Relaxed crystal structures

KFe3O5 (R32), relaxed in r2SCAN+U:
{"group": "R32", "cell": {"a": 5.155, "c": 27.452}, "sites": [["K", "6c", 0, 0, 0.329], ["Fe", "6c", 0, 0, 0.0683], ["Fe", "6c", 0, 0, 0.4509], ["Fe", "6c", 0, 0, 0.2025], ["O", "3a", 0, 0, 0], ["O", "18f", 0.3592, 0.0093, 0.0833], ["O", "9e", 0.6855, 0, 0.5]]}

K2Fe6O9 (C2), relaxed in r2SCAN+U:
{"group": "C2", "cell": {"a": 5.435, "b": 9.407, "c": 9.966, "beta": 90.12}, "sites": [["K", "2a", 0, 0, 0], ["K", "2a", 0, 0.3314, 0], ["Fe", "4c", 0, 0.3412, 0.3217], ["Fe", "4c", 0.0004, 0.6745, 0.8131], ["Fe", "4c", 0.0026, 0.0079, 0.3218], ["O", "2a", 0, 0.7083, 0], ["O", "2b", 0, 0.0082, 0.5], ["O", "2b", 0, 0.3422, 0.5], ["O", "4c", 0.1356, 0.1747, 0.7588], ["O", "4c", 0.1782, 0.4943, 0.7599], ["O", "4c", 0.1843, 0.8584, 0.758]]}

FeVO4 (I4/mmm), relaxed in r2SCAN+U:
{"group": "I4/mmm", "cell": {"a": 3.876, "c": 18.364}, "sites": [["Fe", "4c", 0, 0.5, 0], ["V", "4e", 0, 0, 0.1369], ["O", "2a", 0, 0, 0], ["O", "2b", 0, 0, 0.5], ["O", "4e", 0, 0, 0.2211], ["O", "8g", 0, 0.5, 0.1102]]}

K2Fe7O10 (P1), relaxed in r2SCAN+U:
{"group": "P1", "cell": {"a": 5.577, "b": 5.6, "c": 9.743, "alpha": 87.91, "beta": 89.93, "gamma": 60.75}, "sites": [["K", "1a", 0, 0, 0], ["K", "1a", 0.3521, 0.3528, 0.9982], ["Fe", "1a", 0.0182, 0.6632, 0.3838], ["Fe", "1a", 0.1027, 0.9638, 0.6541], ["Fe", "1a", 0.3475, 0.0175, 0.3412], ["Fe", "1a", 0.4475, 0.2843, 0.6544], ["Fe", "1a", 0.6902, 0.3257, 0.3869], ["Fe", "1a", 0.7174, 0.6304, 0.1275], ["Fe", "1a", 0.7572, 0.6142, 0.7565], ["O", "1a", 0.0223, 0.6415, 0.1988], ["O", "1a", 0.0226, 0.9869, 0.4416], ["O", "1a", 0.0758, 0.3049, 0.6968], ["O", "1a", 0.3542, 0.3292, 0.4431], ["O", "1a", 0.3964, 0.9509, 0.1547], ["O", "1a", 0.4174, 0.6189, 0.7202], ["O", "1a", 0.6928, 0.65, 0.4288], ["O", "1a", 0.6993, 0.3194, 0.1977], ["O", "1a", 0.7551, 0.9489, 0.7179], ["O", "1a", 0.7978, 0.5594, 0.9452]]}

KFe3O5 (C2/m), relaxed in r2SCAN+U:
{"group": "C2/m", "cell": {"a": 5.123, "b": 9.153, "c": 9.322, "beta": 101.75}, "sites": [["K", "4g", 0, 0.3343, 0], ["Fe", "4i", 0.0803, 0, 0.2052], ["Fe", "8j", 0.1321, 0.3387, 0.3684], ["O", "2a", 0, 0, 0], ["O", "2d", 0, 0.5, 0.5], ["O", "4h", 0, 0.1953, 0.5], ["O", "4i", 0.2596, 0, 0.7474], ["O", "8j", 0.2369, 0.3218, 0.7544]]}

KFe3O5 (R32), relaxed in PBE+U:
{"group": "R32", "cell": {"a": 5.212, "c": 27.787}, "sites": [["K", "6c", 0, 0, 0.3276], ["Fe", "6c", 0, 0, 0.0681], ["Fe", "6c", 0, 0, 0.4507], ["Fe", "6c", 0, 0, 0.2019], ["O", "3a", 0, 0, 0], ["O", "18f", 0.3572, 0.0087, 0.0835], ["O", "9e", 0.6853, 0, 0.5]]}
